Relaxed surfaces of Ti4O (R-3)

Miller indices refer to the conventional cell with roughly a = 5.1 Å, c = 28.4 Å. A slab's termination, or an adsorbate's site, needn't be the most stable one. Unless it was free, the lattice is the bulk crystal's, which may come from another functional.

A (0001) slab (3 O and 12 Ti atoms), relaxed in RPBE with the first 8 atoms held:
15
Lattice="5.1757 0 0 -2.5879 4.4823 0 0 0 23.0835" pbc="T T F"
Ti 1.735 0.005 6.161
Ti 4.304 1.5 6.161
Ti 1.724 2.977 6.161
O 2.588 1.494 7.324
Ti 3.478 0.031 8.49
Ti 0.876 1.455 8.49
Ti 3.41 2.996 8.49
O 0 0 9.721
Ti 1.706 0.005 10.983
Ti 4.318 1.475 10.983
Ti 1.74 3.003 10.983
Ti 3.422 0.039 13.224
Ti 0.911 1.5 13.224
Ti 3.431 2.944 13.224
O 2.588 1.494 14.22

A (0001) slab with CO added as an adsorbate (1 C, 10 O and 36 Ti atoms), relaxed in RPBE with the first 21 atoms held:
47
Lattice="0 8.9646 0 -7.7636 4.4823 0 0 0 23.0835" pbc="T T F"
O -2.588 1.494 6.386
O -5.176 5.976 6.386
O 0 5.976 6.386
Ti -1.746 2.943 7.382
Ti -4.341 4.523 7.382
Ti -6.852 5.981 7.382
Ti -1.676 5.981 7.382
Ti -4.334 7.426 7.382
Ti -6.929 9.005 7.382
Ti -1.753 9.005 7.382
Ti -4.264 10.463 7.382
Ti -6.922 11.908 7.382
Ti -0.845 1.483 9.627
Ti -3.45 3.009 9.627
Ti -6.057 4.472 9.627
Ti -0.881 4.472 9.627
Ti -3.433 5.965 9.627
Ti -6.038 7.492 9.627
Ti -0.862 7.492 9.627
Ti -3.469 8.955 9.627
Ti -6.02 10.448 9.627
O -7.755 4.479 10.872
O -2.602 4.491 10.876
O -5.159 8.949 10.888
Ti -1.766 3.001 12.079
Ti -4.294 4.511 12.123
Ti -1.736 5.939 12.114
Ti -6.888 5.952 12.102
Ti -6.857 8.983 12.13
Ti -4.3 10.404 12.123
Ti -6.938 11.95 12.095
Ti -4.315 7.456 12.151
Ti -1.652 9.031 12.158
O -2.562 1.523 13.298
O -5.166 5.965 13.312
O -0.006 5.975 13.255
Ti -6.188 4.494 14.376
Ti -6.012 7.468 14.438
Ti -0.888 7.483 14.397
Ti -3.466 8.937 14.412
Ti -3.512 2.929 14.461
Ti -0.829 4.573 14.517
Ti -6.087 10.519 14.48
Ti -3.492 5.808 14.589
Ti -0.979 1.673 14.689
C -1.841 3.134 15.707
O -2.552 4.334 15.773

A (0001) slab with CO added as an adsorbate (1 C, 10 O and 36 Ti atoms), relaxed in RPBE with the first 21 atoms held:
47
Lattice="0 8.9646 0 -7.7636 4.4823 0 0 0 23.0835" pbc="T T F"
O -2.588 1.494 6.386
O -5.176 5.976 6.386
O 0 5.976 6.386
Ti -1.746 2.943 7.382
Ti -4.341 4.523 7.382
Ti -6.852 5.981 7.382
Ti -1.676 5.981 7.382
Ti -4.334 7.426 7.382
Ti -6.929 9.005 7.382
Ti -1.753 9.005 7.382
Ti -4.264 10.463 7.382
Ti -6.922 11.908 7.382
Ti -0.845 1.483 9.627
Ti -3.45 3.009 9.627
Ti -6.057 4.472 9.627
Ti -0.881 4.472 9.627
Ti -3.433 5.965 9.627
Ti -6.038 7.492 9.627
Ti -0.862 7.492 9.627
Ti -3.469 8.955 9.627
Ti -6.02 10.448 9.627
O 0 0.009 10.876
O -2.608 4.476 10.89
O -5.179 8.957 10.873
Ti -1.765 3 12.122
Ti -6.879 5.946 12.116
Ti -1.721 5.929 12.128
Ti -4.337 7.481 12.107
Ti -6.882 9.004 12.105
Ti -1.684 8.994 12.127
Ti -6.92 11.97 12.091
Ti -4.319 4.497 12.156
Ti -4.29 10.356 12.159
O -5.201 5.98 13.309
O -2.58 10.439 13.293
O -7.749 10.476 13.264
Ti -3.461 2.993 14.389
Ti -3.466 5.999 14.399
Ti -5.969 7.599 14.385
Ti -5.999 10.483 14.409
Ti -0.854 1.552 14.479
Ti -0.803 4.5 14.469
Ti -0.784 7.455 14.482
Ti -6.186 4.603 14.648
Ti -3.194 8.953 14.667
C -0.077 9.007 15.709
O -1.462 8.971 15.864
